Relaxed point defects in SrY2O4 (Pnma)

Each is one defect in a periodic cell, named by the atoms that it adds and removes. Nearby atoms may have rearranged, and its site needn't be the most stable one. Unless it was free, the lattice is the bulk crystal's, which may come from another functional.

Zr in place of one Y atom (O48Sr12Y23Zr, charge -1), relaxed in r2SCAN:
84
Lattice="10.0724 0 0 0 10.2278 0 0 0 11.9203" pbc="T T T"
O 1.256 2.558 0.245
O 1.261 5.968 0.233
O 1.255 9.377 0.217
O 4.292 2.565 0.901
O 4.287 5.96 0.902
O 4.293 9.378 0.891
Y 5.811 0.846 1.323
Y 9.307 2.544 1.343
Y 5.814 4.259 1.322
Y 9.309 5.97 1.334
Y 5.808 7.673 1.327
Y 9.311 9.372 1.333
Sr 2.5 0.865 1.818
Sr 2.5 4.283 1.784
Sr 2.49 7.694 1.803
O 7.171 2.556 2.075
O 7.168 5.964 2.081
O 7.169 9.374 2.067
O 9.947 4.251 2.566
O 9.918 7.677 2.604
O 9.936 0.831 2.667
O 4.852 7.676 3.349
O 4.877 0.862 3.358
O 4.862 4.25 3.361
O 2.132 9.454 3.677
O 2.132 5.937 3.86
O 2.094 2.445 3.955
Sr 7.541 0.863 4.171
Sr 7.517 4.264 4.179
Sr 7.574 7.679 4.17
Y 4.24 2.545 4.645
Y 0.758 4.23 4.629
Y 4.239 5.969 4.62
Y 4.222 9.386 4.618
Zr 0.786 0.738 4.663
Y 0.84 7.747 4.677
O 9.286 2.522 5.021
O 9.286 5.929 5.032
O 9.252 9.443 4.989
O 6.286 2.562 5.724
O 6.283 5.966 5.715
O 6.259 9.368 5.702
O 3.722 7.673 6.146
O 3.774 0.848 6.182
O 3.758 4.259 6.181
O 0.779 0.98 6.788
O 0.738 4.259 6.885
O 0.748 7.581 6.922
Y 5.801 7.674 7.244
Y 5.812 0.846 7.259
Y 9.274 2.556 7.261
Y 5.798 4.262 7.273
Y 9.276 5.972 7.267
Y 9.332 9.367 7.253
Sr 2.525 2.563 7.723
Sr 2.523 5.964 7.732
Sr 2.517 9.384 7.697
O 7.948 0.831 8.02
O 7.918 4.258 8.044
O 7.928 7.698 8.024
O 5.185 2.55 8.527
O 5.172 5.975 8.519
O 5.188 9.371 8.524
O 0.128 2.549 9.342
O 0.181 9.392 9.297
O 0.095 5.96 9.37
O 2.904 0.869 9.835
O 2.898 4.263 9.836
O 2.901 7.657 9.835
Sr 7.593 2.557 10.128
Sr 7.592 5.967 10.128
Sr 7.579 9.375 10.1
Y 0.781 0.856 10.61
Y 4.267 2.558 10.569
Y 0.763 4.258 10.605
Y 4.264 5.97 10.571
Y 0.773 7.671 10.593
Y 4.253 9.376 10.559
O 5.805 0.854 10.983
O 5.805 4.265 10.984
O 5.8 7.669 10.986
O 8.819 0.849 11.704
O 8.801 4.251 11.703
O 8.816 7.68 11.693

Zr in place of one Y atom (O48Sr12Y23Zr, atomic moments summing to 0.7 μB), relaxed in r2SCAN:
84
Lattice="10.0724 0 0 0 10.2278 0 0 0 11.9203" pbc="T T T"
O 1.261 2.555 0.242
O 1.264 5.966 0.226
O 1.261 9.377 0.242
O 4.28 2.556 0.918
O 4.275 5.966 0.919
O 4.28 9.375 0.919
Y 5.812 0.851 1.341
Y 9.296 2.561 1.317
Y 5.803 4.259 1.339
Y 9.299 5.965 1.316
Y 5.804 7.672 1.34
Y 9.296 9.37 1.317
Sr 2.512 0.851 1.834
Sr 2.49 4.261 1.789
Sr 2.49 7.668 1.788
O 7.168 2.557 2.079
O 7.163 5.965 2.082
O 7.168 9.374 2.079
O 9.927 4.256 2.569
O 9.928 7.675 2.569
O 9.93 0.851 2.653
O 4.863 0.852 3.377
O 4.852 4.252 3.377
O 4.852 7.68 3.377
O 2.095 2.489 3.898
O 2.122 5.966 3.873
O 2.095 9.442 3.899
Sr 7.536 0.851 4.199
Sr 7.526 4.261 4.177
Sr 7.526 7.67 4.178
Zr 0.701 0.853 4.601
Y 0.77 4.233 4.622
Y 4.243 5.966 4.64
Y 0.77 7.699 4.622
Y 4.241 2.546 4.656
Y 4.241 9.385 4.656
O 9.288 2.547 5.018
O 9.305 5.965 5.034
O 9.287 9.385 5.018
O 6.29 2.561 5.727
O 6.288 5.965 5.721
O 6.29 9.37 5.728
O 3.804 0.852 6.229
O 3.759 4.257 6.2
O 3.759 7.674 6.2
O 0.778 0.852 6.72
O 0.751 4.257 6.878
O 0.751 7.674 6.877
Y 5.819 0.852 7.283
Y 9.293 2.565 7.276
Y 5.81 4.261 7.272
Y 9.3 5.965 7.28
Y 5.81 7.671 7.272
Y 9.293 9.366 7.276
Sr 2.542 2.556 7.735
Sr 2.538 5.966 7.74
Sr 2.542 9.377 7.735
O 7.967 0.852 8.034
O 7.949 4.254 8.034
O 7.949 7.677 8.034
O 5.194 5.965 8.541
O 5.208 2.56 8.55
O 5.208 9.371 8.551
O 0.185 2.537 9.309
O 0.151 5.966 9.339
O 0.186 9.395 9.309
O 2.917 0.852 9.83
O 2.912 4.26 9.834
O 2.912 7.672 9.834
Sr 7.581 2.555 10.134
Sr 7.583 5.966 10.135
Sr 7.581 9.376 10.133
Y 0.797 0.852 10.618
Y 4.266 2.557 10.586
Y 0.783 4.257 10.594
Y 4.265 5.966 10.585
Y 0.783 7.674 10.594
Y 4.266 9.375 10.586
O 5.805 0.852 11.003
O 5.801 4.263 11.004
O 5.801 7.668 11.004
O 8.823 0.851 11.698
O 8.817 4.251 11.682
O 8.817 7.68 11.682

Zr in place of one Y atom (O96Sr24Y47Zr, charge +1), relaxed in r2SCAN:
168
Lattice="-10.0724 -10.2278 0 10.0724 -10.2278 0 -10.0724 0 11.9203" pbc="T T T"
O 1.257 -10.968 0.14
O 1.257 -7.783 0.14
O 1.255 -17.893 0.224
O 1.266 -14.456 0.21
O -8.817 -11.086 0.223
O 1.266 -4.295 0.21
O -5.796 -14.488 0.919
O 4.276 -14.492 0.919
O -5.807 -11.082 0.916
O 4.262 -11.088 0.92
O -5.807 -7.67 0.916
O 4.262 -7.664 0.92
Y -0.783 -17.898 1.308
Y -4.262 -16.189 1.33
Y -0.773 -14.486 1.306
Y -4.271 -12.782 1.33
Y 5.811 -12.79 1.33
Y -0.777 -11.082 1.306
Y -4.306 -9.376 1.346
Y 5.808 -9.376 1.331
Y -0.777 -7.67 1.306
Y -4.271 -5.969 1.33
Y -0.773 -4.265 1.306
Y -0.783 -0.854 1.308
Sr 2.483 -16.196 1.778
Sr -7.589 -12.783 1.778
Sr 2.506 -12.794 1.791
Sr -7.606 -9.376 1.775
Sr 2.502 -9.375 1.792
Sr 2.505 -5.957 1.791
O -2.898 -11.063 2.042
O -2.898 -7.689 2.042
O -2.914 -17.897 2.072
O -2.902 -14.479 2.07
O 7.159 -11.083 2.072
O -2.902 -4.274 2.07
O -0.116 -12.769 2.542
O -0.116 -5.984 2.542
O -0.147 -16.189 2.568
O -10.231 -9.376 2.568
O -0.146 -9.376 2.553
O -0.147 -2.563 2.568
O -5.184 -16.191 3.377
O -5.176 -12.782 3.384
O -5.188 -9.376 3.392
O 4.884 -9.376 3.373
O -5.176 -5.97 3.384
O -5.184 -2.561 3.377
O -7.94 -14.491 3.871
O 2.132 -14.489 3.871
O -7.95 -11.084 3.872
O 2.131 -11.082 3.865
O -7.95 -7.668 3.872
O 2.131 -7.67 3.865
Sr -2.549 -16.194 4.168
Sr -2.555 -12.786 4.178
Sr -12.624 -9.376 4.165
Sr -2.552 -9.376 4.169
Sr -2.555 -5.965 4.178
Sr -2.549 -2.557 4.168
Y -5.811 -17.899 4.64
Y -5.81 -14.489 4.643
Y -9.3 -12.787 4.619
Y 0.774 -12.785 4.618
Y -5.82 -11.083 4.642
Y 4.261 -11.081 4.64
Y -9.3 -9.376 4.608
Y 0.77 -9.376 4.614
Y -5.821 -7.669 4.642
Y -9.3 -5.964 4.619
Y 0.774 -5.966 4.618
Y -5.81 -4.262 4.643
O -0.754 -14.49 5.031
O -10.834 -11.082 5.039
O -0.758 -11.082 5.024
O -10.834 -7.669 5.039
O -0.759 -7.669 5.024
O -0.754 -4.261 5.031
O -3.768 -17.898 5.72
O -3.765 -14.489 5.731
O -13.841 -11.082 5.72
O -3.774 -11.083 5.724
O -3.774 -7.669 5.724
O -3.765 -4.263 5.731
O -6.301 -16.195 6.193
O -6.312 -12.785 6.192
O -6.313 -9.375 6.192
O 3.767 -9.375 6.19
O -6.313 -5.965 6.192
O -6.301 -2.555 6.193
O -9.328 -16.189 6.874
O -9.329 -12.764 6.895
O 0.744 -12.79 6.874
O -9.327 -9.375 6.863
O 0.744 -9.375 6.869
O -9.33 -5.987 6.896
Y -4.26 -16.197 7.274
Y -10.859 -14.489 7.289
Y -0.786 -14.49 7.29
Y -4.272 -12.783 7.28
Y -10.85 -11.069 7.275
Y -0.784 -11.08 7.289
Y -14.337 -9.375 7.267
Y -4.265 -9.375 7.266
Y -10.85 -7.682 7.275
Y -0.784 -7.671 7.289
Y -4.272 -5.968 7.279
Y -4.26 -2.554 7.274
Sr -7.533 -17.9 7.736
Sr -7.53 -14.494 7.732
Sr -7.526 -11.075 7.729
Sr 2.54 -11.079 7.736
Sr -7.526 -7.676 7.729
Sr -7.531 -4.257 7.732
O -2.14 -12.787 8.045
O -12.202 -9.375 8.035
O -2.141 -9.375 8.042
O -2.14 -5.963 8.045
O -12.192 -12.762 8.064
O -12.192 -5.988 8.064
O -4.882 -17.901 8.54
O -4.891 -14.491 8.537
O -14.954 -11.077 8.54
O -4.934 -11.067 8.529
O -4.935 -7.684 8.529
O -4.891 -4.259 8.537
O -9.932 -17.895 9.334
O -9.929 -14.473 9.334
O 0.14 -11.083 9.334
O -9.928 -4.277 9.334
O -9.876 -10.947 9.384
O -9.876 -7.803 9.384
O -7.172 -16.192 9.829
O -7.18 -12.779 9.828
O -17.242 -9.375 9.833
O -7.18 -5.971 9.828
O -7.172 -2.558 9.829
O -7.289 -9.375 9.902
Sr -12.574 -14.49 10.134
Sr -12.585 -11.078 10.119
Sr -2.5 -11.079 10.132
Sr -12.585 -7.674 10.119
Sr -2.5 -7.672 10.132
Sr -12.574 -4.261 10.134
Y -9.306 -19.603 10.591
Y -9.304 -16.194 10.589
Y -5.821 -14.491 10.581
Y -9.301 -12.782 10.58
Y -15.893 -11.082 10.578
Y -5.827 -11.091 10.59
Zr -9.301 -9.375 10.615
Y -15.893 -7.669 10.578
Y -5.827 -7.66 10.59
Y -9.301 -5.969 10.58
Y -5.821 -4.26 10.581
Y -9.304 -2.557 10.589
O -14.359 -12.786 10.996
O -4.3 -12.774 10.993
O -14.335 -9.375 11.008
O -4.319 -9.376 10.991
O -14.359 -5.965 10.996
O -4.299 -5.977 10.992
O -11.215 -9.376 11.589
O -11.344 -16.183 11.679
O -11.323 -12.761 11.663
O -1.281 -9.376 11.676
O -11.324 -5.991 11.663
O -11.344 -2.568 11.678

Zr in place of one Y atom (O48Sr12Y23Zr, charge +1), relaxed in HSE06:
84
Lattice="10.0724 0 0 0 10.2278 0 0 0 11.9203" pbc="T T T"
O 1.237 2.442 0.144
O 1.236 9.486 0.144
O 1.259 5.965 0.207
O 4.254 2.562 0.92
O 4.275 5.964 0.92
O 4.255 9.367 0.919
Y 9.292 2.56 1.309
Y 5.797 4.262 1.344
Y 9.305 5.964 1.306
Y 5.798 7.667 1.344
Y 9.292 9.368 1.31
Y 5.766 0.85 1.356
Sr 2.481 0.85 1.786
Sr 2.496 4.263 1.789
Sr 2.497 7.664 1.791
O 7.167 2.541 2.027
O 7.172 5.964 2.048
O 7.167 9.387 2.026
O 9.96 4.249 2.541
O 9.959 7.679 2.541
O 9.916 0.85 2.553
O 4.884 0.85 3.399
O 4.896 4.26 3.395
O 4.894 7.669 3.395
O 2.121 2.557 3.892
O 2.129 5.964 3.896
O 2.121 9.372 3.892
Sr 7.516 0.85 4.179
Sr 7.511 4.261 4.194
Sr 7.511 7.667 4.192
Y 0.76 0.85 4.609
Y 0.764 4.259 4.621
Y 0.764 7.669 4.621
Y 4.255 2.557 4.653
Y 4.264 5.964 4.655
Y 4.254 9.371 4.653
O 9.31 2.559 5.05
O 9.325 5.964 5.046
O 9.309 9.37 5.049
O 6.29 2.558 5.729
O 6.301 5.965 5.741
O 6.29 9.37 5.728
O 3.783 0.85 6.205
O 3.788 4.261 6.208
O 3.788 7.667 6.208
O 0.752 0.85 6.856
O 0.748 4.245 6.891
O 0.747 7.683 6.891
Y 5.817 0.85 7.27
Y 9.314 2.542 7.287
Y 5.816 4.256 7.289
Y 9.303 5.963 7.301
Y 5.816 7.673 7.29
Y 9.313 9.387 7.286
Sr 2.56 2.552 7.727
Sr 2.558 5.964 7.734
Sr 2.558 9.375 7.726
O 7.952 0.851 8.028
O 7.965 4.24 8.057
O 7.965 7.688 8.056
O 5.163 2.54 8.54
O 5.196 5.964 8.545
O 5.167 9.388 8.543
O 0.162 5.964 9.342
O 0.215 2.425 9.394
O 0.213 9.504 9.394
O 2.793 0.85 9.934
O 2.908 4.255 9.859
O 2.908 7.675 9.858
Sr 7.569 2.553 10.134
Sr 7.578 5.965 10.148
Sr 7.569 9.377 10.132
Zr 0.774 0.85 10.622
Y 4.262 2.564 10.594
Y 0.783 4.26 10.584
Y 4.267 5.964 10.586
Y 0.783 7.669 10.585
Y 4.262 9.364 10.593
O 5.787 0.851 11.02
O 5.782 4.251 11.013
O 5.781 7.677 11.014
O 8.941 0.851 11.589
O 8.845 4.247 11.664
O 8.844 7.681 11.664

Zr in place of one Y atom (O48Sr12Y23Zr, atomic moments summing to 0.7 μB), loosely relaxed in HSE06:
84
Lattice="10.0724 0 0 0 10.2278 0 0 0 11.9203" pbc="T T T"
O 1.253 2.574 0.225
O 1.255 5.964 0.231
O 1.252 9.353 0.224
O 4.272 2.561 0.915
O 4.283 5.963 0.912
O 4.272 9.366 0.915
Y 9.304 2.566 1.313
Y 5.796 4.26 1.34
Y 9.304 5.964 1.298
Y 5.796 7.667 1.34
Y 9.303 9.36 1.314
Y 5.759 0.85 1.358
Sr 2.424 0.849 1.717
Sr 2.474 4.258 1.774
Sr 2.474 7.669 1.773
O 7.166 2.542 2.031
O 7.165 5.963 2.049
O 7.165 9.385 2.031
O 9.92 0.85 2.556
O 9.924 4.261 2.563
O 9.924 7.666 2.565
O 4.908 0.85 3.411
O 4.903 4.259 3.397
O 4.902 7.669 3.397
O 2.117 2.562 3.901
O 2.122 5.964 3.906
O 2.118 9.365 3.902
Sr 7.517 0.849 4.178
Sr 7.513 4.259 4.188
Sr 7.513 7.667 4.188
Y 0.765 0.85 4.607
Y 4.25 2.555 4.647
Y 0.755 4.26 4.621
Y 4.259 5.963 4.649
Y 0.755 7.669 4.622
Y 4.251 9.372 4.647
O 9.307 2.555 5.045
O 9.307 9.372 5.046
O 9.311 5.964 5.053
O 6.285 2.557 5.729
O 6.291 5.963 5.737
O 6.286 9.37 5.729
O 3.778 0.85 6.2
O 3.786 4.261 6.204
O 3.786 7.667 6.204
O 0.758 0.849 6.849
O 0.755 4.253 6.876
O 0.754 7.674 6.877
Y 5.812 0.85 7.269
Y 9.321 2.544 7.299
Y 5.811 4.254 7.286
Y 9.311 5.963 7.309
Y 5.811 7.672 7.285
Y 9.32 9.383 7.3
Sr 2.54 2.55 7.745
Sr 2.55 5.964 7.742
Sr 2.541 9.377 7.744
O 7.946 0.85 8.019
O 7.955 4.247 8.042
O 7.955 7.68 8.042
O 5.168 2.541 8.538
O 5.201 5.963 8.542
O 5.169 9.386 8.537
O 0.167 5.963 9.339
O 0.197 2.486 9.35
O 0.198 9.441 9.351
O 2.825 0.849 9.907
O 2.923 4.255 9.851
O 2.922 7.673 9.851
Sr 7.609 2.546 10.136
Sr 7.59 5.963 10.143
Sr 7.609 9.38 10.134
Y 4.279 2.563 10.593
Y 0.788 4.235 10.595
Y 4.272 5.963 10.583
Y 0.788 7.69 10.595
Y 4.28 9.363 10.592
Zr 0.824 0.85 10.666
O 5.809 0.85 11.016
O 5.791 4.252 11.008
O 5.791 7.675 11.008
O 8.962 0.849 11.613
O 8.825 4.249 11.666
O 8.825 7.678 11.665
